Relaxed structures: Fm-3m YSe(100) on F-43m GaP(100)

9 cells of YSe(100) on 10 of GaP(100), with [01-1] along [02-1]; the film is strained by −0.2% and −0.2% in the plane and +0.3% along its normal. The learned potential PET-MAD placed the film on the substrate, for up to three pairs of terminations. DFT then relaxed up to 6 Å on each side of the interface, with the rest of the substrate held and the rest of the film rigid, and the same atoms of each slab alone.

The interface (70 Ga, 70 P, 45 Se and 45 Y atoms), relaxed in r2SCAN+rVV10:
230
Lattice="-3.8427 11.5282 0 -11.5282 -3.8427 0 0 0 44.8" pbc="T T F"
Ga -9.606 -1.92 6.62
Ga -5.764 1.923 6.62
Ga -9.606 5.766 6.62
Ga -1.921 5.766 6.62
Ga -5.764 9.609 6.62
P -5.759 -0.251 6.75
P -9.603 0.254 6.75
P -1.918 0.254 6.75
P -9.601 3.591 6.75
P -1.916 3.591 6.75
P -13.446 4.096 6.75
P -5.761 4.096 6.75
P -13.444 7.434 6.75
P -5.759 7.434 6.75
P -9.603 7.939 6.75
Ga -11.525 -0.002 8.198
Ga -7.681 -0.001 8.197
Ga -3.84 -0.002 8.198
Ga -11.523 3.842 8.197
Ga -7.683 3.841 8.198
Ga -3.838 3.842 8.197
Ga -15.366 7.685 8.197
Ga -11.525 7.684 8.198
Ga -7.681 7.685 8.197
Ga -3.84 7.684 8.198
P -11.521 -1.923 9.582
P -7.687 -1.923 9.581
P -11.53 1.92 9.581
P -7.679 1.92 9.582
P -3.845 1.92 9.581
P -11.521 5.762 9.582
P -7.687 5.763 9.581
P -3.836 5.762 9.582
P -7.679 9.605 9.582
P -3.845 9.605 9.581
Ga -9.602 -1.922 10.937
Ga -5.763 -1.921 10.929
Ga -13.445 1.921 10.937
Ga -9.605 1.922 10.929
Ga -5.759 1.921 10.937
Ga -1.92 1.922 10.929
Ga -13.448 5.765 10.929
Ga -9.602 5.763 10.937
Ga -5.763 5.765 10.929
Ga -5.759 9.606 10.937
P -9.607 0 12.29
P -5.764 0 12.29
P -1.921 0 12.29
P -13.449 3.843 12.29
P -9.607 3.843 12.29
P -5.764 3.843 12.29
P -1.921 3.843 12.29
P -13.449 7.685 12.29
P -9.607 7.685 12.29
P -5.764 7.685 12.29
Ga -11.528 0 13.649
Ga -7.685 0 13.649
Ga -3.843 0 13.649
Ga 0 0 13.649
Ga -11.528 3.843 13.649
Ga -7.685 3.843 13.649
Ga -3.843 3.843 13.649
Ga -11.528 7.685 13.649
Ga -7.685 7.685 13.649
Ga -3.843 7.685 13.649
P -11.528 -1.921 15.007
P -7.685 -1.921 15.007
P -11.528 1.921 15.007
P -7.685 1.921 15.007
P -3.843 1.921 15.007
P -11.528 5.764 15.007
P -7.685 5.764 15.007
P -3.843 5.764 15.007
P -7.685 9.607 15.007
P -3.843 9.607 15.007
Ga -9.607 -1.921 16.366
Ga -5.764 -1.921 16.366
Ga -9.607 1.921 16.366
Ga -5.764 1.921 16.366
Ga -1.921 1.921 16.366
Ga -13.449 5.764 16.366
Ga -9.607 5.764 16.366
Ga -5.764 5.764 16.366
Ga -1.921 5.764 16.366
Ga -5.764 9.607 16.366
P -9.607 0 17.724
P -5.764 0 17.724
P -1.921 0 17.724
P -13.449 3.843 17.724
P -9.607 3.843 17.724
P -5.764 3.843 17.724
P -1.921 3.843 17.724
P -13.449 7.685 17.724
P -9.607 7.685 17.724
P -5.764 7.685 17.724
Ga -3.841 7.634 19.042
Ga -11.532 -3.784 19.064
Ga -11.528 -0.002 19.065
Ga -7.673 0.028 19.111
Ga -3.857 0.024 19.109
Ga -11.52 3.833 19.079
Ga -7.674 3.829 19.102
Ga -3.856 3.822 19.097
Ga -11.521 7.727 19.077
Ga -7.693 7.663 19.093
P -3.853 9.6 20.283
P -11.515 1.895 20.427
P -3.849 5.748 20.434
P -11.5 5.789 20.387
P -7.741 9.6 20.431
P -11.57 -1.878 20.468
P -7.665 -1.897 20.489
P -7.614 1.935 20.514
P -3.898 1.935 20.515
P -7.64 5.742 20.472
Ga -13.495 5.754 21.611
Ga -5.735 9.581 21.632
Ga -9.638 -1.877 21.805
Ga -9.582 1.875 21.776
Ga -1.926 5.728 21.773
Ga -9.585 5.775 21.773
Ga -5.757 -1.917 21.931
Ga -1.976 1.984 21.863
Ga -5.715 5.773 21.88
Ga -5.744 1.884 22.047
P -1.849 -0.046 23.026
P -13.405 3.862 23.033
P -9.91 3.831 23.145
P -13.566 7.61 23.086
P -5.812 7.772 23.123
P -9.401 0.008 23.299
P -2.033 3.904 23.299
P -9.512 7.539 23.325
P -5.649 3.927 23.361
P -5.845 -0.031 23.492
Ga -3.748 -1.113 23.86
Ga -11.538 8.607 23.88
Ga -11.45 0.793 23.997
Ga -7.808 3.539 24.036
Ga -3.805 8.556 24.055
Y -11.789 5.552 24.413
Y -0.165 0.452 25.05
Y -7.436 7.85 25.371
Y -9.776 2.461 25.808
Y -8.323 -1.109 25.873
Y -2.014 4.99 25.94
Y -5.93 3.862 26.247
Y -4.645 -0.004 26.397
Se -8.503 5.236 26.419
Se -4.598 6.403 26.426
Se -11.067 -0.434 26.542
Se -3.365 2.535 26.511
Se -12.271 3.718 26.575
Se -13.21 7.495 26.567
Se -9.741 9.029 26.637
Se -5.824 10.253 26.591
Se -7.196 1.311 26.663
Y -3.285 8.947 26.826
Se -8.419 -1.314 29.32
Se -9.703 2.513 29.275
Se -5.859 3.827 29.318
Y -8.417 5.088 29.296
Se -2.004 5.081 29.263
Y -4.547 6.395 29.335
Se -7.135 7.649 29.345
Y -10.987 -0.059 29.386
Se -4.558 -0.035 29.354
Se -0.724 1.235 29.39
Y -3.307 2.529 29.371
Y -12.276 3.827 29.424
Se -10.956 6.361 29.397
Y -13.521 7.602 29.384
Y -9.702 8.939 29.411
Y -5.825 10.205 29.405
Y -7.114 1.254 29.463
Se -3.288 8.925 29.538
Y -8.413 -1.319 32.272
Se -10.975 -0.038 32.272
Y -4.57 -0.038 32.272
Se -7.132 1.242 32.272
Y -0.727 1.242 32.272
Y -9.694 2.523 32.272
Se -3.289 2.523 32.272
Se -12.255 3.804 32.272
Y -5.851 3.804 32.272
Se -8.413 5.085 32.272
Y -2.008 5.085 32.272
Y -10.974 6.366 32.272
Se -4.57 6.366 32.272
Se -13.536 7.647 32.272
Y -7.132 7.647 32.272
Se -9.694 8.928 32.272
Y -3.289 8.928 32.272
Se -5.851 10.209 32.272
Se -8.412 -1.322 35.062
Se -4.569 -0.041 35.062
Se -0.726 1.24 35.062
Se -9.693 2.521 35.062
Se -5.85 3.802 35.062
Se -2.007 5.083 35.062
Se -10.973 6.364 35.062
Se -7.131 7.644 35.062
Se -3.288 8.925 35.062
Y -10.972 -0.043 35.212
Y -7.129 1.237 35.212
Y -3.287 2.518 35.212
Y -12.253 3.799 35.212
Y -8.41 5.08 35.212
Y -4.568 6.361 35.212
Y -13.534 7.642 35.212
Y -9.691 8.923 35.212
Y -5.848 10.204 35.212
Y -8.408 -1.321 37.787
Y -4.566 -0.04 37.787
Y -0.723 1.241 37.787
Y -9.689 2.522 37.787
Y -5.846 3.803 37.787
Y -2.004 5.084 37.787
Y -10.97 6.365 37.787
Y -7.127 7.646 37.787
Y -3.285 8.927 37.787
Se -10.971 -0.038 38.187
Se -7.128 1.242 38.187
Se -3.285 2.523 38.187
Se -12.252 3.804 38.187
Se -8.409 5.085 38.187
Se -4.566 6.366 38.187
Se -13.532 7.647 38.187
Se -9.69 8.928 38.187
Se -5.847 10.209 38.187

The strained slab of Fm-3m YSe(100) alone (45 Se and 45 Y atoms), relaxed in r2SCAN+rVV10:
90
Lattice="-3.8427 11.5282 0 -11.5282 -3.8427 0 0 0 25.6" pbc="T T F"
Se -10.969 -0.015 6.822
Se -7.126 1.266 6.822
Se -3.284 2.547 6.822
Se -12.25 3.829 6.822
Se -8.407 5.109 6.822
Se -4.565 6.39 6.822
Se -13.531 7.671 6.822
Se -9.688 8.952 6.822
Se -5.846 10.233 6.821
Y -8.407 -1.296 7.285
Y -4.565 -0.015 7.285
Y -0.722 1.266 7.285
Y -9.689 2.547 7.285
Y -5.846 3.828 7.285
Y -2.002 5.109 7.285
Y -10.969 6.39 7.285
Y -7.126 7.671 7.285
Y -3.284 8.952 7.285
Y -10.969 -0.015 9.812
Y -7.127 1.266 9.812
Y -3.284 2.547 9.812
Y -12.25 3.827 9.812
Y -8.407 5.108 9.812
Y -4.565 6.389 9.812
Y -13.532 7.671 9.812
Y -9.688 8.952 9.812
Y -5.846 10.232 9.811
Se -8.407 -1.296 10.027
Se -4.565 -0.015 10.027
Se -0.723 1.266 10.027
Se -9.688 2.546 10.027
Se -5.846 3.827 10.027
Se -2.003 5.108 10.027
Se -10.97 6.389 10.027
Se -7.127 7.67 10.027
Se -3.284 8.951 10.027
Y -8.408 -1.294 12.808
Se -10.97 -0.013 12.808
Y -4.566 -0.013 12.808
Se -7.127 1.268 12.808
Y -0.723 1.268 12.808
Y -9.689 2.549 12.808
Se -3.285 2.549 12.808
Se -12.251 3.83 12.808
Y -5.847 3.83 12.808
Se -8.408 5.111 12.808
Y -2.004 5.111 12.808
Y -10.97 6.391 12.808
Se -4.566 6.391 12.808
Se -13.532 7.672 12.808
Y -7.127 7.672 12.808
Se -9.689 8.953 12.808
Y -3.285 8.953 12.808
Se -5.847 10.234 12.808
Se -8.407 -1.297 15.599
Se -4.565 -0.016 15.599
Se -0.722 1.265 15.599
Se -9.688 2.546 15.599
Se -5.846 3.827 15.599
Se -2.003 5.108 15.599
Se -10.969 6.389 15.599
Se -7.127 7.67 15.599
Se -3.284 8.951 15.599
Y -10.968 -0.018 15.749
Y -7.125 1.263 15.749
Y -3.282 2.544 15.749
Y -12.249 3.825 15.749
Y -8.406 5.105 15.749
Y -4.563 6.386 15.749
Y -13.53 7.667 15.749
Y -9.687 8.948 15.749
Y -5.844 10.229 15.749
Y -8.404 -1.295 18.323
Y -4.561 -0.014 18.323
Y -0.719 1.267 18.323
Y -9.685 2.547 18.323
Y -5.842 3.828 18.323
Y -1.999 5.109 18.323
Y -10.966 6.39 18.323
Y -7.123 7.671 18.323
Y -3.28 8.952 18.323
Se -10.966 -0.013 18.723
Se -7.124 1.268 18.723
Se -3.281 2.549 18.723
Se -12.247 3.83 18.723
Se -8.405 5.11 18.723
Se -4.562 6.391 18.723
Se -13.528 7.672 18.723
Se -9.685 8.953 18.723
Se -5.843 10.234 18.723

The interface (70 Ga, 70 P, 45 Se and 45 Y atoms), relaxed in r2SCAN+rVV10:
230
Lattice="-3.8427 11.5282 0 -11.5282 -3.8427 0 0 0 48" pbc="T T F"
P -5.761 -0.011 7.289
P -9.604 3.831 7.289
P -1.919 3.831 7.289
P -13.447 7.674 7.289
P -5.761 7.674 7.289
Ga -11.995 -0.001 8.986
Ga -7.219 -0.002 8.982
Ga -4.31 -0.001 8.986
Ga -11.062 3.841 8.982
Ga -8.153 3.842 8.986
Ga -3.376 3.841 8.982
Ga -14.904 7.684 8.982
Ga -11.995 7.685 8.986
Ga -7.219 7.684 8.982
Ga -4.31 7.685 8.986
P -11.526 -1.923 10.264
P -7.686 -1.92 10.264
P -11.528 1.922 10.264
P -7.683 1.92 10.264
P -3.843 1.922 10.264
P -11.526 5.763 10.264
P -7.686 5.765 10.264
P -3.841 5.763 10.264
P -7.683 9.605 10.264
P -3.843 9.608 10.264
Ga -9.606 -1.896 11.644
Ga -13.448 1.947 11.644
Ga -9.606 1.894 11.642
Ga -5.763 1.947 11.644
Ga -1.92 1.894 11.642
Ga -13.448 5.737 11.642
Ga -5.763 5.737 11.642
Ga -9.606 5.79 11.644
Ga -9.606 9.58 11.642
Ga -5.763 9.632 11.644
P -9.608 -0.001 13.013
P -5.765 -0.001 12.986
P -1.922 -0.001 13.013
P -13.45 3.842 13.013
P -9.608 3.842 12.986
P -5.765 3.842 13.013
P -1.922 3.842 12.986
P -13.451 7.685 12.986
P -9.608 7.685 13.013
P -5.765 7.685 12.986
Ga -11.528 0 14.352
Ga -7.685 0 14.352
Ga -3.843 0 14.352
Ga 0 0 14.352
Ga -11.528 3.843 14.352
Ga -7.685 3.843 14.352
Ga -3.843 3.843 14.352
Ga -11.528 7.685 14.352
Ga -7.685 7.685 14.352
Ga -3.843 7.685 14.352
P -11.528 -1.921 15.711
P -7.685 -1.921 15.711
P -11.528 1.921 15.711
P -7.685 1.921 15.711
P -3.843 1.921 15.711
P -11.528 5.764 15.711
P -7.685 5.764 15.711
P -3.843 5.764 15.711
P -7.685 9.607 15.711
P -3.843 9.607 15.711
Ga -9.607 -1.921 17.07
Ga -5.764 -1.921 17.07
Ga -9.607 1.921 17.07
Ga -5.764 1.921 17.07
Ga -1.921 1.921 17.07
Ga -13.449 5.764 17.07
Ga -9.607 5.764 17.07
Ga -5.764 5.764 17.07
Ga -1.921 5.764 17.07
Ga -5.764 9.607 17.07
P -9.607 0 18.428
P -5.764 0 18.428
P -1.921 0 18.428
P -13.449 3.843 18.428
P -9.607 3.843 18.428
P -5.764 3.843 18.428
P -1.921 3.843 18.428
P -13.449 7.685 18.428
P -9.607 7.685 18.428
P -5.764 7.685 18.428
Ga -11.528 0 19.787
Ga -7.685 0 19.787
Ga -3.843 0 19.787
Ga 0 0 19.787
Ga -11.528 3.843 19.787
Ga -7.685 3.843 19.787
Ga -3.843 3.843 19.787
Ga -11.528 7.685 19.787
Ga -7.685 7.685 19.787
Ga -3.843 7.685 19.787
P -11.475 1.934 21.132
P -11.576 5.776 21.104
P -7.691 5.767 21.11
P -3.838 5.761 21.057
P -3.913 9.609 21.135
P -11.519 -1.925 21.164
P -7.701 -1.918 21.203
P -7.595 1.918 21.161
P -3.857 1.919 21.177
P -7.762 9.602 21.182
Ga -9.651 5.755 22.414
Ga -5.723 5.786 22.407
Ga -1.938 5.789 22.385
Ga -1.922 1.893 22.511
Ga -9.511 1.956 22.481
Ga -13.504 5.811 22.457
Ga -5.843 9.562 22.531
Ga -9.629 -1.902 22.593
Ga -5.814 -1.89 22.656
Ga -5.724 1.874 22.662
P -13.509 3.857 23.713
P -9.511 3.898 23.807
P -1.857 3.893 23.78
P -5.741 7.603 23.846
P -1.929 -0.038 23.864
P -9.658 0.094 23.879
P -5.742 3.944 23.861
P -9.63 7.587 23.897
P -13.59 7.674 23.963
P -5.796 -0.011 24.145
Ga -11.524 3.526 24.919
Ga -3.758 4.424 24.945
Ga -11.613 7.007 24.949
Ga -7.626 4.451 25.237
Ga -7.664 7.14 25.195
Ga -11.563 0.469 25.263
Ga -3.795 8.003 25.253
Ga -3.65 -0.065 25.447
Ga -7.982 0.093 25.495
Ga -4.006 11.34 25.468
P -11.649 -1.699 26.348
P -7.506 2.346 26.414
P -12.029 5.355 26.477
P -7.614 9.125 26.522
P -3.261 5.961 26.557
Y -5.816 0.285 27.322
Y -12.07 2.653 27.63
Y -5.003 9.238 27.729
Y -2.208 1.545 27.985
Y -10.11 -1.008 28.417
Y -7.62 3.833 28.531
Y -12.514 6.526 28.8
Y -8.635 8.202 28.838
Se -7.493 -2.238 28.948
Se -4.937 2.706 29.043
Se -11.323 -3.688 29.138
Se -9.477 1.715 29.128
Y -3.798 5.338 29.084
Se -6.27 6.663 29.066
Se -3.53 -0.746 29.217
Se -12.761 0.18 29.174
Se -14.076 4.142 29.195
Se -9.861 5.578 29.193
Y -7.548 -2.237 31.897
Se -10.133 -0.992 31.858
Se -6.327 0.325 31.919
Y -8.918 1.6 31.863
Y -4.988 2.834 31.936
Se -7.547 4.122 31.854
Se -12.663 6.72 31.875
Y -6.288 6.711 31.948
Se -8.823 8.048 31.892
Se -5.02 9.276 31.947
Y -11.407 -3.557 31.957
Y -3.719 -0.911 31.977
Y -12.691 0.342 31.991
Se -2.41 1.62 31.959
Se -11.44 2.919 31.98
Y -13.995 4.152 31.994
Se -3.74 5.417 31.973
Y -10.086 5.456 31.961
Se -11.409 -3.52 34.836
Se -7.566 -2.239 34.836
Y -10.128 -0.958 34.836
Se -3.724 -0.958 34.836
Se -12.69 0.323 34.836
Y -6.285 0.323 34.836
Se -8.847 1.604 34.836
Y -2.443 1.604 34.836
Y -11.409 2.885 34.836
Se -5.004 2.885 34.836
Se -13.971 4.166 34.836
Y -7.566 4.166 34.836
Se -10.128 5.447 34.836
Y -3.724 5.447 34.836
Y -12.69 6.728 34.836
Se -6.285 6.728 34.836
Y -8.847 8.009 34.836
Y -5.005 9.29 34.836
Se -10.127 -0.96 37.627
Se -6.284 0.321 37.627
Se -2.442 1.601 37.627
Se -11.408 2.882 37.627
Se -7.565 4.163 37.627
Se -3.723 5.444 37.627
Se -12.689 6.725 37.627
Se -8.846 8.006 37.627
Se -5.003 9.287 37.627
Y -11.407 -3.525 37.776
Y -7.564 -2.244 37.776
Y -3.721 -0.963 37.776
Y -12.687 0.318 37.776
Y -8.845 1.599 37.776
Y -5.002 2.88 37.776
Y -13.968 4.161 37.776
Y -10.126 5.442 37.776
Y -6.283 6.723 37.776
Y -10.124 -0.959 40.351
Y -6.281 0.322 40.351
Y -2.438 1.603 40.351
Y -11.405 2.884 40.351
Y -7.562 4.165 40.351
Y -3.719 5.446 40.351
Y -12.685 6.726 40.351
Y -8.843 8.007 40.351
Y -5 9.288 40.351
Se -11.405 -3.52 40.751
Se -7.562 -2.239 40.751
Se -3.72 -0.958 40.751
Se -12.686 0.323 40.751
Se -8.843 1.604 40.751
Se -5.001 2.885 40.751
Se -13.967 4.166 40.751
Se -10.124 5.447 40.751
Se -6.282 6.728 40.751
